Relaxed structures from a DFT study of an N dangling bond (backed by two Si) near the interface of Si3N4 on the polar faces of Al0.25Ga0.75N

They can include metastable forms and reference structures, such as a clean host or a free molecule. Learned potentials proposed many of the starting structures, and made any amorphous part.

A reaction's end (Al20Ga55H22N146Si50, net moment 1 μB), relaxed in r2SCAN:
293
Lattice="11.4786 0 0 -0.4415 11.4701 0 -0.3003 -0.2072 23.7841" pbc="T T T"
H 7.33 10.318 0.011
N 10.197 1.192 0.475
N 0.042 6.631 0.536
N 9.175 4.407 0.677
N 6.991 1.982 0.779
N 3.832 2.716 0.831
N 0.75 3.521 0.835
N 6.092 5.027 0.765
N 2.129 8.9 0.845
N 4.305 11.079 0.769
N 1.642 0.415 0.95
N 3.103 5.806 0.94
N 8.311 7.369 0.92
N 5.249 8.042 0.905
N 10.58 9.681 0.879
N 7.484 10.421 1.003
Ga 8.745 2.492 1.236
Ga 10.15 7.862 1.337
Al 9.264 10.966 1.333
Ga 6.543 0.275 1.41
Ga 3.363 0.896 1.437
Al 0.407 1.676 1.351
Ga 5.689 3.188 1.395
Ga 10.953 4.872 1.396
Ga 7.838 5.569 1.447
Al 4.765 6.269 1.446
Ga 1.793 7.05 1.371
Al 0.849 10.189 1.434
Ga 2.579 4.098 1.452
Ga 6.992 8.632 1.538
Ga 3.906 9.33 1.492
N 8.792 2.515 3.248
N 9.228 10.941 3.247
N 0.36 1.755 3.269
N 10.967 4.846 3.308
N 10.105 7.839 3.298
N 0.872 10.08 3.34
N 6.53 0.204 3.361
N 3.496 0.957 3.382
N 5.664 3.321 3.353
N 2.578 4.057 3.4
N 7.827 5.546 3.367
N 4.827 6.329 3.368
N 1.738 7.113 3.369
N 6.952 8.613 3.446
N 3.902 9.32 3.417
Ga 1.689 0.449 3.922
Ga 10.1 1.245 3.944
Ga 7 2.012 3.924
Ga 9.204 4.285 3.948
Al 3.044 5.829 3.921
Ga 10.552 9.649 3.929
Ga 3.905 2.755 3.985
Ga 0.806 3.518 3.962
Al 6.089 5.056 3.971
Ga -0.03 6.608 3.991
Ga 8.335 7.342 3.976
Al 5.22 8.078 4.01
Al 2.143 8.855 3.999
Ga 7.457 10.435 3.969
Ga 4.348 11.144 4.029
N 3.001 5.843 5.847
N 1.696 0.462 5.894
N 10.1 1.229 5.896
N 6.989 1.957 5.897
N 3.897 2.751 5.927
N 0.777 3.544 5.918
N 9.255 4.3 5.898
N 6.108 5.043 5.856
N -0.028 6.557 5.942
N 8.337 7.36 5.912
N 5.194 8.129 5.889
N 2.169 8.851 5.899
N 10.539 9.651 5.882
N 7.423 10.455 5.92
N 4.372 11.129 5.981
Al 6.549 0.213 6.529
Ga 8.762 2.499 6.511
Ga 5.672 3.258 6.53
Ga 2.571 4.051 6.52
Al 10.985 4.801 6.52
Ga 7.875 5.557 6.494
Ga 4.776 6.319 6.515
Al 1.724 7.094 6.491
Ga 10.116 7.873 6.53
Ga 6.979 8.643 6.503
Al 3.897 9.366 6.522
Ga 0.835 10.145 6.547
Ga 9.213 10.916 6.54
Ga 3.456 0.964 6.561
Ga 0.387 1.739 6.559
N 6.538 0.216 8.433
N 10.993 4.79 8.416
N 7.828 5.553 8.43
N 1.728 7.095 8.38
N 6.947 8.625 8.446
N 3.924 9.329 8.411
N 3.424 1.001 8.524
N 0.419 1.7 8.529
N 8.758 2.502 8.453
N 5.632 3.284 8.488
N 2.613 4.006 8.482
N 4.829 6.315 8.473
N 10.108 7.91 8.471
N 0.849 10.192 8.521
N 9.214 10.914 8.492
Ga 9.201 4.311 9.026
Al 6.108 5.032 9.047
Ga -0.037 6.602 9.024
Ga 8.317 7.359 9.011
Al 5.223 8.09 9.027
Ga 10.089 1.235 9.108
Ga 6.982 1.998 9.09
Al 3.9 2.757 9.101
Ga 0.843 3.517 9.131
Ga 3.022 5.814 9.088
Ga 2.156 8.857 9.11
Ga 7.429 10.408 9.081
Ga 4.311 11.134 9.063
Al 1.72 0.454 9.168
Ga 10.561 9.693 9.187
N 9.194 4.313 10.949
N 6.129 5.001 10.94
N -0.017 6.642 10.947
N 8.344 7.381 10.92
N 5.21 8.087 10.913
N 3.903 2.765 11
N 2.965 5.841 11.034
N 7.431 10.411 11.042
N 4.263 11.049 11.003
N 1.688 0.455 11.094
N 10.069 1.296 11.052
N 7.039 1.981 11.061
N 0.818 3.495 11.131
N 2.18 8.806 11.077
N 10.559 9.755 11.206
Ga 10.966 4.867 11.523
Ga 6.465 0.167 11.586
Al 8.786 2.579 11.575
Ga 5.67 3.23 11.627
Ga 7.86 5.62 11.578
Ga 4.783 6.272 11.551
Ga 10.098 7.901 11.598
Ga 6.983 8.597 11.558
Al 3.928 9.268 11.603
Ga 3.477 0.969 11.709
Al 0.352 1.707 11.652
Al 1.669 7.071 11.672
Ga 2.603 4.058 11.78
Ga 9.131 11.025 11.753
Ga 0.944 10.117 11.865
H 0.226 1.511 13.23
H 3.729 1.129 13.287
N 6.091 0.008 13.417
N 8.939 2.947 13.382
N 10.79 5.202 13.45
N 5.004 6.111 13.449
N 6.976 8.284 13.445
N 8.071 5.771 13.493
N 1.391 7.152 13.544
N 9.989 7.818 13.491
N 4.056 8.694 13.551
N 5.573 3.145 13.722
N 2.949 4.279 13.653
N 9.019 -0.002 13.798
N 1.573 9.833 13.81
H 6.545 3.395 13.939
H -0.02 4.536 13.869
Si 9.144 4.567 13.93
H 4.259 9.629 13.945
Si 8.391 7.416 13.999
Si 5.486 7.62 14.037
Si -0.217 6.842 14.111
Si 4.552 4.658 14.207
H 0.44 2.653 14.291
Si 2.38 8.345 14.31
H 9.319 10.974 14.35
Si 5.599 1.344 14.439
Si 6.954 11.185 14.479
Si 8.834 1.723 14.56
N 0.547 3.391 15.001
N 7.255 1.387 15.139
Si 2.168 3.902 15.116
Si 0.893 10.607 15.102
N 1.521 0.809 15.37
N 10.666 10.65 15.522
N 9.197 4.322 15.599
N 3.366 2.742 15.704
N 5.685 7.655 15.748
N 8.458 7.855 15.707
N 4.653 0.467 15.764
N 10.09 1.839 15.763
N 6.585 10.179 15.782
N 4.705 4.84 15.939
N -0.388 6.792 15.864
Si 10.612 3.46 16.024
N 2.804 8.046 16
Si -0.106 0.81 16.128
Si 3.018 1.182 16.138
H 9.038 5.118 16.203
N 1.945 5.257 16.243
Si 7.031 8.589 16.287
Si 9.799 7.584 16.741
Si 4.368 7.93 16.741
N 1.28 10.023 16.743
Si 4.535 3.35 16.834
Si 5.263 10.867 16.768
H 6.421 2.072 16.919
Si 3.439 5.398 17.047
Si 0.495 5.755 17.002
Si -0.371 10.201 17.143
Si 2.506 9.165 17.441
N 4.242 9.578 17.377
N 11.068 4.213 17.465
N 5.695 2.373 17.576
H 6.802 6.046 17.686
N 2.587 1.358 17.786
N 10.29 8.917 17.779
N -0.152 0.318 17.851
N 9.391 6.439 17.941
N 4.053 6.704 17.947
N 6.845 0.125 18.022
N 3.489 4.01 18.05
N 7.078 8.768 18.001
H 2.021 0.625 18.187
N 0.599 6.752 18.44
H 8.755 2.137 18.468
Si 7.92 5.991 18.641
Si 7.365 10.364 18.722
Si 2.664 2.739 18.788
Si 10.058 3.887 18.904
Si 5.91 1.282 19.001
N 9.637 2.206 18.97
N 8.349 4.431 19.194
Si 10.562 6.516 19.223
N 2.12 8.846 19.176
Si 10.359 0.685 19.271
N 8.968 10.672 19.349
Si 10.102 9.299 19.476
Si 6.489 8.131 19.56
Si 4.267 6.278 19.669
N 4.969 -0.056 19.802
N 1.29 3.033 19.818
Si 1.602 7.274 19.79
N 10.921 4.982 19.93
N 3.804 2.313 19.977
N 5.421 4.908 20.015
N 2.558 5.864 20.126
N 7.485 6.866 20.095
N 4.885 7.926 20.119
N 6.393 2.478 20.229
N 9.89 7.779 20.171
N 6.623 9.762 20.159
Si 7.107 4.043 20.291
N 2.141 0.328 20.36
N -0.014 9.899 20.377
Si 1.718 10.072 20.407
Si 1.117 4.657 20.467
Si 3.769 0.753 20.646
Si 4.889 3.377 20.609
Si 4.76 9.738 20.643
Si 1.118 1.598 20.902
N 10.982 0.941 20.982
H -0.397 10.649 20.965
Si 8.684 7.356 21.303
N 0.698 7.376 21.411
H 0.157 8.241 21.372
N 3.126 9.879 21.519
Si 7.217 10.135 21.752
N 8.336 0.303 21.996
N 7.346 4.32 22.031
N 0.765 4.831 22.181
N 9.537 6.035 22.214
N 8.177 8.761 22.152
N 5.512 10.149 22.249
N 4.068 0.946 22.326
H 7.531 0.884 22.256
N 4.505 3.651 22.267
H 9.579 9.678 22.285
Si 9.809 1.23 22.371
N 1.662 2.298 22.39
N 10.104 3.026 22.379
H 5.477 6.143 22.392
Si -0.164 6.249 22.5
Si 8.956 4.396 22.687
Si 5.764 4.751 22.796
Si 4.033 10.83 22.804
Si 3.417 2.416 22.895
Si 0.363 3.349 22.894
H 1.892 8.682 23.606
H 10.253 9.536 23.616
H 7.954 7.291 23.692
H 4.975 7.893 23.668

A reaction's end (Al20Ga55H22N146Si50, net moment 1 μB), relaxed in r2SCAN:
293
Lattice="11.4786 0 0 -0.4415 11.4701 0 -0.3003 -0.2072 23.7841" pbc="T T T"
H 7.277 10.327 0.018
N 10.2 1.203 0.479
N 0.035 6.65 0.522
N 9.171 4.412 0.682
N 6.989 1.985 0.782
N 3.834 2.72 0.835
N 0.746 3.528 0.848
N 6.086 5.031 0.764
N 10.557 9.689 0.848
N 4.302 11.08 0.773
N 3.097 5.811 0.942
N 8.3 7.376 0.918
N 5.241 8.047 0.909
N 2.124 8.905 0.861
N 1.638 0.434 1.015
N 7.467 10.428 1.005
Ga 8.741 2.5 1.244
Ga 10.136 7.864 1.335
Al 9.246 10.975 1.321
Ga 6.534 0.282 1.421
Al 0.397 1.693 1.377
Ga 5.689 3.194 1.398
Ga 10.95 4.887 1.395
Ga 7.83 5.577 1.444
Al 4.759 6.274 1.447
Ga 1.784 7.053 1.371
Al 0.834 10.191 1.443
Ga 3.372 0.903 1.452
Ga 2.578 4.102 1.457
Ga 6.984 8.638 1.541
Ga 3.902 9.335 1.502
N 9.223 10.944 3.239
N 0.348 1.766 3.287
N 8.786 2.52 3.252
N 10.961 4.855 3.308
N 10.098 7.846 3.295
N 0.857 10.078 3.344
N 6.525 0.21 3.369
N 3.496 0.96 3.395
N 5.66 3.326 3.355
N 2.574 4.061 3.404
N 7.821 5.552 3.366
N 4.821 6.333 3.369
N 1.732 7.115 3.37
N 6.945 8.618 3.449
N 3.896 9.325 3.425
Ga 1.682 0.454 3.918
Ga 10.09 1.248 3.95
Ga 6.994 2.018 3.931
Ga 9.199 4.292 3.949
Al 3.039 5.833 3.924
Ga 10.54 9.653 3.936
Ga 3.902 2.761 3.992
Ga 0.801 3.528 3.969
Al 6.084 5.061 3.972
Ga -0.036 6.615 3.993
Ga 8.329 7.346 3.976
Al 5.214 8.081 4.014
Al 2.135 8.857 4.002
Ga 7.452 10.439 3.97
Ga 4.345 11.147 4.04
N 2.996 5.847 5.849
N 1.691 0.464 5.893
N 10.093 1.23 5.9
N 6.984 1.96 5.901
N 3.893 2.755 5.932
N 0.772 3.549 5.922
N 9.25 4.303 5.899
N 6.104 5.046 5.857
N -0.033 6.561 5.943
N 8.333 7.363 5.912
N 5.189 8.131 5.893
N 2.163 8.854 5.901
N 10.532 9.654 5.885
N 7.419 10.458 5.921
N 4.368 11.131 5.989
Al 6.545 0.216 6.533
Ga 8.758 2.503 6.513
Ga 5.667 3.262 6.534
Ga 2.567 4.055 6.524
Al 10.979 4.805 6.523
Ga 7.871 5.56 6.496
Ga 4.771 6.322 6.518
Al 1.719 7.097 6.493
Ga 10.11 7.876 6.533
Ga 6.974 8.646 6.504
Al 3.892 9.367 6.526
Ga 0.829 10.149 6.549
Ga 9.207 10.918 6.545
Ga 3.451 0.967 6.563
Ga 0.383 1.741 6.558
N 6.535 0.217 8.435
N 10.989 4.792 8.418
N 7.824 5.555 8.431
N 1.724 7.096 8.381
N 6.943 8.627 8.447
N 3.92 9.33 8.414
N 3.42 1.003 8.525
N 0.416 1.701 8.529
N 8.754 2.503 8.454
N 5.629 3.285 8.491
N 2.609 4.008 8.484
N 4.825 6.316 8.475
N 10.104 7.912 8.473
N 0.845 10.193 8.522
N 9.209 10.915 8.495
Ga 9.197 4.313 9.027
Al 6.105 5.033 9.049
Ga -0.041 6.604 9.026
Ga 8.312 7.361 9.013
Al 5.22 8.091 9.029
Ga 10.085 1.236 9.108
Ga 6.978 1.999 9.092
Al 3.896 2.757 9.102
Ga 0.839 3.518 9.132
Ga 3.019 5.816 9.09
Ga 2.152 8.858 9.112
Ga 7.425 10.409 9.084
Ga 4.307 11.135 9.065
Al 1.716 0.455 9.169
Ga 10.558 9.694 9.189
N 9.191 4.313 10.948
N 6.126 5.001 10.942
N -0.02 6.642 10.947
N 8.34 7.381 10.921
N 5.209 8.087 10.915
N 3.901 2.764 11.001
N 2.963 5.841 11.036
N 7.428 10.41 11.044
N 4.26 11.049 11.004
N 1.686 0.454 11.094
N 10.066 1.295 11.051
N 7.036 1.98 11.062
N 0.816 3.494 11.13
N 2.178 8.805 11.078
N 10.556 9.755 11.207
Ga 10.964 4.866 11.521
Ga 6.462 0.166 11.588
Al 8.783 2.578 11.573
Ga 5.667 3.229 11.63
Ga 7.857 5.62 11.578
Ga 4.781 6.272 11.555
Ga 10.095 7.901 11.599
Ga 6.981 8.596 11.562
Al 3.926 9.267 11.605
Ga 3.474 0.969 11.71
Al 0.349 1.706 11.652
Al 1.667 7.07 11.673
Ga 2.602 4.057 11.779
Ga 9.128 11.025 11.754
Ga 0.942 10.116 11.866
H 0.222 1.506 13.229
H 3.725 1.127 13.289
N 6.088 0.004 13.418
N 8.937 2.943 13.378
N 10.787 5.198 13.445
N 6.978 8.282 13.449
N 8.069 5.768 13.493
N 5.004 6.11 13.452
N 1.39 7.149 13.544
N 9.987 7.816 13.491
N 4.056 8.692 13.552
N 5.574 3.142 13.723
N 2.953 4.271 13.651
N 9.018 -0.006 13.795
N 1.574 9.83 13.808
H 6.547 3.391 13.94
H -0.021 4.532 13.864
Si 9.142 4.563 13.927
H 4.258 9.627 13.947
Si 8.391 7.411 14.004
Si 5.487 7.618 14.04
Si -0.219 6.837 14.106
Si 4.554 4.655 14.208
H 0.44 2.648 14.282
Si 2.381 8.342 14.31
H 9.317 10.97 14.348
Si 5.598 1.341 14.443
Si 6.953 11.181 14.477
Si 8.832 1.719 14.556
N 0.547 3.387 14.992
N 7.255 1.383 15.138
Si 2.17 3.893 15.111
Si 0.892 10.604 15.1
N 1.521 0.806 15.369
N 10.666 10.643 15.522
N 9.194 4.314 15.595
N 3.366 2.739 15.708
N 8.46 7.84 15.715
N 4.654 0.466 15.768
N 10.088 1.832 15.755
N 5.689 7.654 15.751
N 6.592 10.177 15.784
N 4.707 4.837 15.94
N -0.394 6.776 15.855
Si 10.61 3.451 16.014
N 2.807 8.045 15.999
Si -0.108 0.804 16.124
Si 3.015 1.179 16.143
H 9.034 5.109 16.199
N 1.949 5.248 16.232
Si 7.036 8.587 16.291
Si 9.805 7.57 16.745
Si 4.371 7.929 16.743
N 1.28 10.022 16.739
Si 4.534 3.349 16.838
Si 5.27 10.867 16.771
H 6.422 2.075 16.924
Si 3.439 5.398 17.046
Si 0.494 5.735 16.982
Si -0.37 10.196 17.146
Si 2.512 9.172 17.435
N 4.247 9.579 17.372
N 11.068 4.196 17.457
N 5.695 2.373 17.58
H 6.821 6.059 17.706
N -0.155 0.317 17.843
N 2.581 1.36 17.789
N 10.293 8.903 17.777
N 4.054 6.702 17.947
N 6.851 0.127 18.026
N 9.415 6.439 17.965
N 7.086 8.773 18.003
N 3.489 4.014 18.055
H 2.024 0.624 18.197
N 0.612 6.72 18.41
H 8.756 2.115 18.458
Si 7.944 5.991 18.655
Si 7.371 10.367 18.728
Si 2.669 2.74 18.796
Si 10.057 3.866 18.897
Si 5.91 1.281 19.007
N 9.632 2.189 18.971
N 8.354 4.422 19.194
Si 10.601 6.478 19.238
N 2.126 8.844 19.159
Si 10.364 0.672 19.268
N 8.978 10.658 19.349
Si 10.124 9.287 19.471
Si 6.517 8.137 19.567
Si 4.285 6.288 19.671
Si 1.591 7.276 19.74
N 4.982 -0.063 19.808
N 1.313 3.044 19.842
N 10.922 4.941 19.932
N 3.825 2.3 19.966
N 5.435 4.91 20.018
N 2.575 5.894 20.147
N 7.547 6.896 20.096
N 4.914 7.922 20.119
N 6.402 2.475 20.233
N 9.986 7.753 20.221
N 6.645 9.763 20.171
Si 7.114 4.036 20.293
N -0.018 9.935 20.308
N 2.147 0.321 20.372
Si 1.713 10.053 20.41
Si 1.12 4.679 20.49
Si 3.776 0.741 20.648
Si 4.896 3.375 20.608
Si 4.786 9.738 20.652
Si 1.129 1.601 20.908
H -0.385 10.723 20.853
N 10.986 0.943 20.992
N 0.609 7.26 21.247
Si 8.713 7.381 21.341
N 3.145 9.866 21.512
Si 7.266 10.101 21.77
N 8.369 0.288 22.013
N 7.343 4.319 22.034
N 0.768 4.836 22.206
N 9.529 6.022 22.217
N 8.223 8.76 22.174
H 7.563 0.837 22.336
N 4.07 0.939 22.331
N 4.501 3.649 22.263
N 5.535 10.146 22.26
Si 9.809 1.258 22.37
N 1.661 2.289 22.408
N 10.105 3.038 22.384
H 5.469 6.144 22.391
Si -0.197 6.251 22.47
H 0.509 10.049 22.549
Si 8.949 4.398 22.693
Si 5.759 4.753 22.794
Si 4.05 10.822 22.804
Si 3.421 2.411 22.899
Si 0.367 3.35 22.909
H 0.699 10.663 22.943
H 1.889 8.702 23.624
H 10.224 9.458 23.608
H 7.942 7.325 23.691
H 4.969 7.902 23.672

A reaction's end (Al20Ga55H22N146Si50, net moment 1 μB), relaxed in r2SCAN:
293
Lattice="11.4786 0 0 -0.4415 11.4701 0 -0.3003 -0.2072 23.7841" pbc="T T T"
H 7.327 10.364 0.042
N 0.022 6.63 0.535
N 9.153 4.402 0.68
N 10.072 1.228 0.85
N 6.943 1.994 0.812
N 3.792 2.719 0.815
N 0.726 3.504 0.828
N 6.063 5.033 0.762
N 2.087 8.916 0.835
N 4.27 11.084 0.769
N 1.598 0.443 0.916
N 3.074 5.81 0.945
N 8.274 7.376 0.912
N 5.209 8.046 0.903
N 10.51 9.708 0.856
N 7.437 10.424 1.044
Ga 8.7 2.481 1.308
Ga 10.108 7.858 1.322
Ga 6.52 0.287 1.437
Al 0.265 1.733 1.441
Ga 5.658 3.205 1.403
Ga 2.537 4.102 1.444
Ga 10.922 4.864 1.389
Ga 7.82 5.57 1.434
Al 4.739 6.271 1.443
Ga 1.76 7.048 1.371
Al 0.778 10.144 1.44
Al 9.194 10.997 1.436
Ga 3.401 0.924 1.461
Ga 6.956 8.634 1.54
Ga 3.876 9.333 1.49
N 0.365 1.746 3.326
N 8.738 2.535 3.331
N 10.943 4.837 3.309
N 10.085 7.842 3.29
N 0.839 10.109 3.319
N 9.188 10.91 3.332
N 6.496 0.209 3.388
N 3.45 0.954 3.378
N 5.623 3.328 3.363
N 2.549 4.063 3.397
N 7.801 5.554 3.363
N 4.799 6.333 3.366
N 1.71 7.124 3.368
N 3.87 9.325 3.415
N 6.917 8.611 3.452
Al 3.019 5.835 3.918
Ga 1.665 0.454 3.993
Ga 10.059 1.247 3.956
Ga 6.96 2.022 3.959
Ga 3.872 2.769 3.994
Ga 0.787 3.528 3.986
Ga 9.173 4.298 3.971
Al 6.065 5.063 3.972
Ga -0.057 6.603 3.988
Ga 8.307 7.346 3.973
Al 5.191 8.077 4.013
Al 2.115 8.863 3.997
Ga 10.519 9.639 3.96
Ga 7.413 10.426 4.003
Ga 4.321 11.142 4.041
N 2.98 5.844 5.845
N 1.68 0.458 5.93
N 10.081 1.231 5.914
N 6.959 1.958 5.925
N 3.872 2.75 5.932
N 0.758 3.547 5.934
N 9.237 4.311 5.919
N 6.088 5.046 5.858
N -0.047 6.558 5.94
N 8.318 7.364 5.911
N 5.17 8.132 5.892
N 2.144 8.856 5.895
N 10.529 9.647 5.902
N 7.395 10.454 5.947
N 4.345 11.132 5.988
Al 6.524 0.214 6.547
Ga 8.741 2.504 6.517
Ga 5.648 3.265 6.541
Ga 2.552 4.055 6.532
Al 10.966 4.806 6.533
Ga 7.855 5.563 6.502
Ga 4.756 6.321 6.518
Al 1.704 7.095 6.49
Ga 10.097 7.868 6.539
Ga 6.957 8.64 6.513
Al 3.875 9.366 6.527
Ga 9.194 10.917 6.548
Ga 3.442 0.968 6.586
Ga 0.362 1.744 6.577
Ga 0.817 10.138 6.576
N 6.521 0.214 8.445
N 10.984 4.791 8.425
N 7.814 5.555 8.435
N 1.717 7.095 8.377
N 3.912 9.329 8.414
N 3.413 1.002 8.539
N 0.409 1.701 8.541
N 8.745 2.503 8.459
N 5.616 3.287 8.495
N 2.602 4.006 8.488
N 4.817 6.316 8.474
N 10.097 7.908 8.477
N 6.935 8.622 8.452
N 0.839 10.189 8.538
N 9.203 10.912 8.498
Ga 9.189 4.314 9.028
Ga -0.046 6.602 9.03
Ga 8.306 7.358 9.02
Al 5.213 8.09 9.031
Ga 10.075 1.235 9.113
Ga 6.968 1.999 9.092
Al 3.889 2.758 9.112
Ga 0.833 3.518 9.141
Al 6.097 5.034 9.053
Ga 3.013 5.815 9.09
Ga 2.148 8.852 9.117
Ga 7.418 10.406 9.085
Ga 4.298 11.131 9.077
Al 1.709 0.454 9.181
Ga 10.548 9.691 9.196
N 9.19 4.316 10.947
N 6.126 5 10.942
N -0.017 6.641 10.949
N 8.342 7.379 10.925
N 5.21 8.087 10.914
N 3.899 2.763 11.007
N 2.964 5.84 11.034
N 7.428 10.409 11.042
N 4.257 11.046 11.013
N 1.684 0.453 11.103
N 10.063 1.295 11.053
N 7.033 1.979 11.059
N 0.816 3.494 11.137
N 2.182 8.799 11.076
N 10.556 9.753 11.21
Ga 10.963 4.865 11.525
Ga 6.463 0.165 11.587
Al 8.78 2.581 11.568
Ga 5.668 3.228 11.63
Ga 7.857 5.619 11.585
Ga 4.782 6.274 11.552
Ga 10.098 7.898 11.601
Ga 6.983 8.596 11.561
Al 3.928 9.264 11.611
Ga 3.473 0.967 11.72
Al 0.345 1.706 11.656
Al 1.67 7.066 11.673
Ga 2.604 4.058 11.784
Ga 9.127 11.024 11.756
Ga 0.947 10.11 11.862
H 0.212 1.516 13.232
H 3.728 1.128 13.293
N 6.102 0.006 13.417
N 8.932 2.95 13.369
N 10.796 5.196 13.449
N 5.022 6.113 13.443
N 6.992 8.287 13.446
N 8.079 5.771 13.498
N 1.404 7.14 13.544
N 10.002 7.813 13.492
N 2.971 4.283 13.65
N 4.075 8.685 13.551
N 5.592 3.143 13.717
N 9.028 -0.009 13.783
N 1.616 9.818 13.782
H 6.567 3.392 13.923
H -0.009 4.532 13.864
Si 9.149 4.563 13.931
H 4.269 9.621 13.947
Si 8.405 7.416 14.003
Si 5.504 7.619 14.039
Si -0.205 6.836 14.11
Si 4.576 4.66 14.2
H 0.471 2.665 14.273
Si 2.403 8.327 14.306
H 9.337 10.968 14.327
Si 5.623 1.345 14.442
Si 8.849 1.719 14.539
Si 6.968 11.178 14.475
N 0.579 3.392 14.994
N 7.277 1.382 15.134
Si 2.198 3.906 15.115
Si 0.939 10.598 15.067
N 1.567 0.802 15.321
N 10.707 10.635 15.449
N 9.211 4.308 15.598
N 10.124 1.835 15.708
N 3.403 2.749 15.694
N 5.702 7.657 15.748
N 8.475 7.855 15.708
N 4.678 0.47 15.761
N 6.603 10.177 15.783
N 4.74 4.849 15.927
N -0.368 6.787 15.859
Si -0.07 0.801 16.046
Si 10.636 3.453 16.01
N 2.824 8.037 15.997
Si 3.047 1.185 16.116
H 9.059 5.105 16.202
N 1.976 5.255 16.246
Si 7.048 8.588 16.292
Si 9.82 7.58 16.737
Si 4.387 7.935 16.744
N 1.301 10.02 16.713
Si 4.581 3.356 16.819
Si 5.282 10.868 16.772
H 6.457 2.062 16.913
Si 3.476 5.404 17.041
Si 0.52 5.752 16.995
Si -0.359 10.195 17.083
N -0.387 4.22 17.445
Si 2.517 9.166 17.433
N 4.251 9.582 17.372
N 5.736 2.378 17.567
H 6.821 6.052 17.685
N -0.128 0.32 17.752
N 2.603 1.367 17.758
N 10.321 8.919 17.759
N 9.41 6.435 17.934
N 4.078 6.709 17.949
N 6.858 0.123 18.022
N 3.546 4.017 18.039
N 7.086 8.768 18.003
H 2.037 0.636 18.162
H 8.729 2.187 18.291
N 0.618 6.746 18.435
Si 7.937 6.002 18.643
Si 7.384 10.365 18.724
N 9.604 2.221 18.809
Si 2.722 2.746 18.76
Si 10.056 3.895 18.867
Si 5.931 1.288 19.005
Si 10.358 0.722 19.118
N 8.363 4.444 19.198
Si 10.578 6.51 19.219
N 2.12 8.848 19.173
N 8.999 10.689 19.283
Si 10.126 9.311 19.464
Si 6.519 8.133 19.571
Si 4.289 6.287 19.673
N 5.012 -0.07 19.815
N 1.372 3.068 19.79
Si 1.615 7.271 19.784
N 3.865 2.284 19.937
N 10.941 4.965 19.914
N 5.436 4.91 20.021
N 2.581 5.873 20.128
N 7.511 6.867 20.097
N 4.911 7.933 20.125
N 6.423 2.484 20.232
N 9.912 7.784 20.154
N 6.673 9.757 20.177
N 2.174 0.321 20.321
Si 7.122 4.056 20.294
N -0.017 9.907 20.429
Si 1.729 10.068 20.407
Si 1.144 4.662 20.46
Si 3.797 0.734 20.634
Si 4.912 3.371 20.601
N 11.019 1.018 20.723
Si 4.808 9.74 20.656
Si 1.144 1.617 20.797
H -0.366 10.776 20.854
Si 8.713 7.368 21.317
N 0.707 7.357 21.41
H 0.154 8.214 21.372
N 3.147 9.881 21.522
Si 7.294 10.09 21.782
N 8.451 0.244 22.014
N 7.335 4.329 22.037
N 0.773 4.795 22.18
N 9.551 6.008 22.202
N 8.221 8.728 22.189
N 4.061 0.94 22.324
H 7.673 0.859 22.276
Si 9.986 1.155 22.258
N 4.492 3.648 22.253
N 5.549 10.153 22.267
N 1.643 2.244 22.359
N 10.097 2.994 22.369
H 5.451 6.146 22.392
Si -0.165 6.216 22.49
Si 8.95 4.37 22.684
Si 5.752 4.755 22.788
Si 4.062 10.829 22.797
Si 3.407 2.416 22.869
Si 0.332 3.299 22.874
H 1.86 8.675 23.597
H 10.109 9.513 23.617
H 1.291 0.324 23.679
H 7.921 7.338 23.684
H 4.946 7.899 23.666
